Relaxed crystal structures

As2S3O12 (P21/c), relaxed in HSE06+D3:
{"group": "P2_1/c", "cell": {"a": 9.366, "b": 5.22, "c": 19.195, "beta": 90.8}, "sites": [["As", "4e", 0.1239, 0.1789, 0.3699], ["As", "4e", 0.3723, 0.2409, 0.1297], ["S", "4e", 0.145, 0.5924, 0.6846], ["S", "4e", 0.1971, 0.0602, 0.5143], ["S", "4e", 0.4177, 0.1478, 0.8482], ["O", "4e", 0.0021, 0.5619, 0.6435], ["O", "4e", 0.1067, 0.0602, 0.5739], ["O", "4e", 0.1414, 0.2337, 0.963], ["O", "4e", 0.1582, 0.6541, 0.2101], ["O", "4e", 0.1557, 0.1171, 0.2323], ["O", "4e", 0.2213, 0.6711, 0.9778], ["O", "4e", 0.2597, 0.0757, 0.8469], ["O", "4e", 0.2537, 0.548, 0.6262], ["O", "4e", 0.3418, 0.1779, 0.538], ["O", "4e", 0.4284, 0.0976, 0.376], ["O", "4e", 0.4819, 0.0926, 0.7831], ["O", "4e", 0.4804, 0.5437, 0.4021]]}

LuVO4 (I41/amd), relaxed in HSE06+D3:
{"group": "I4_1/amd", "origin": 2, "cell": {"a": 6.98, "c": 6.179}, "sites": [["Lu", "4a", 0, 0.75, 0.125], ["V", "4b", 0, 0.25, 0.375], ["O", "16h", 0, 0.0638, 0.2005]]}

CsNO3 (Pmmn), relaxed in HSE06+D3:
{"group": "Pmmn", "origin": 2, "cell": {"a": 5.621, "b": 6.124, "c": 5.049}, "sites": [["Cs", "2a", 0.25, 0.25, 0.0935], ["N", "2b", 0.25, 0.75, 0.4884], ["O", "2b", 0.25, 0.75, 0.2417], ["O", "4e", 0.25, 0.5745, 0.6111]]}

RbH2I3O9 (P1), relaxed in HSE06+D3:
{"group": "P1", "cell": {"a": 7.412, "b": 7.487, "c": 8.104, "alpha": 78.09, "beta": 84.6, "gamma": 82.3}, "sites": [["Rb", "1a", 0, 0, 0], ["Rb", "1a", 0.2749, 0.6326, 0.3002], ["H", "1a", 0.1275, 0.8685, 0.6384], ["H", "1a", 0.163, 0.3135, 0.6782], ["H", "1a", 0.5655, 0.2323, 0.4778], ["H", "1a", 0.7129, 0.403, 0.8159], ["I", "1a", 0.2978, 0.5152, 0.8154], ["I", "1a", 0.4941, 0.1336, 0.2314], ["I", "1a", 0.5399, 0.9457, 0.796], ["I", "1a", 0.7472, 0.6871, 0.4896], ["I", "1a", 0.7808, 0.5044, 0.0621], ["I", "1a", 0.9766, 0.149, 0.4636], ["O", "1a", 0, 0.5785, 0.0523], ["O", "1a", 0.0451, 0.3577, 0.4974], ["O", "1a", 0.1016, 0.0022, 0.6466], ["O", "1a", 0.1786, 0.6554, 0.6444], ["O", "1a", 0.2278, 0.2887, 0.7842], ["O", "1a", 0.2743, 0.0598, 0.2418], ["O", "1a", 0.3762, 0.7888, 0.8953], ["O", "1a", 0.448, 0.2462, 0.4235], ["O", "1a", 0.457, 0.3529, 0.0905], ["O", "1a", 0.5209, 0.4772, 0.7144], ["O", "1a", 0.548, 0.8524, 0.5042], ["O", "1a", 0.594, 0.0142, 0.9857], ["O", "1a", 0.6783, 0.6184, 0.3046], ["O", "1a", 0.7416, 0.7838, 0.7887], ["O", "1a", 0.7562, 0.1657, 0.5748], ["O", "1a", 0.8211, 0.2841, 0.2046], ["O", "1a", 0.8286, 0.3862, 0.873], ["O", "1a", 0.9083, 0.8402, 0.3845]]}

RbIO3 (R3m), relaxed in HSE06+D3:
{"group": "R3m", "cell": {"a": 6.33, "c": 7.751}, "sites": [["Rb", "3a", 0, 0, 0.52], ["I", "3a", 0, 0, 0.0098], ["O", "9b", 0.1447, 0.8553, 0.899]]}

CeB2O4Cl (P-1), relaxed in HSE06+D3:
{"group": "P-1", "cell": {"a": 4.199, "b": 6.553, "c": 8.042, "alpha": 82.19, "beta": 89.21, "gamma": 72.28}, "sites": [["Ce", "2i", 0.2048, 0.0349, 0.222], ["B", "2i", 0.1679, 0.3489, 0.8519], ["B", "2i", 0.4345, 0.4384, 0.1953], ["O", "2i", 0.0964, 0.4644, 0.1776], ["O", "2i", 0.1607, 0.1533, 0.9214], ["O", "2i", 0.3685, 0.7634, 0.7892], ["O", "2i", 0.4808, 0.3727, 0.8165], ["Cl", "2i", 0.146, 0.2033, 0.5426]]}

Ca3Ti2O7 (Cmc21), relaxed in HSE06+D3:
{"group": "Cmc2_1", "cell": {"a": 19.197, "b": 5.349, "c": 5.381}, "sites": [["Ca", "4a", 0, 0.2463, 0], ["Ca", "8b", 0.1878, 0.2415, 0.0722], ["Ti", "8b", 0.0995, 0.2503, 0.5402], ["O", "4a", 0, 0.3206, 0.5505], ["O", "8b", 0.0843, 0.0387, 0.2451], ["O", "8b", 0.1118, 0.4609, 0.8233], ["O", "8b", 0.1977, 0.1878, 0.5171]]}
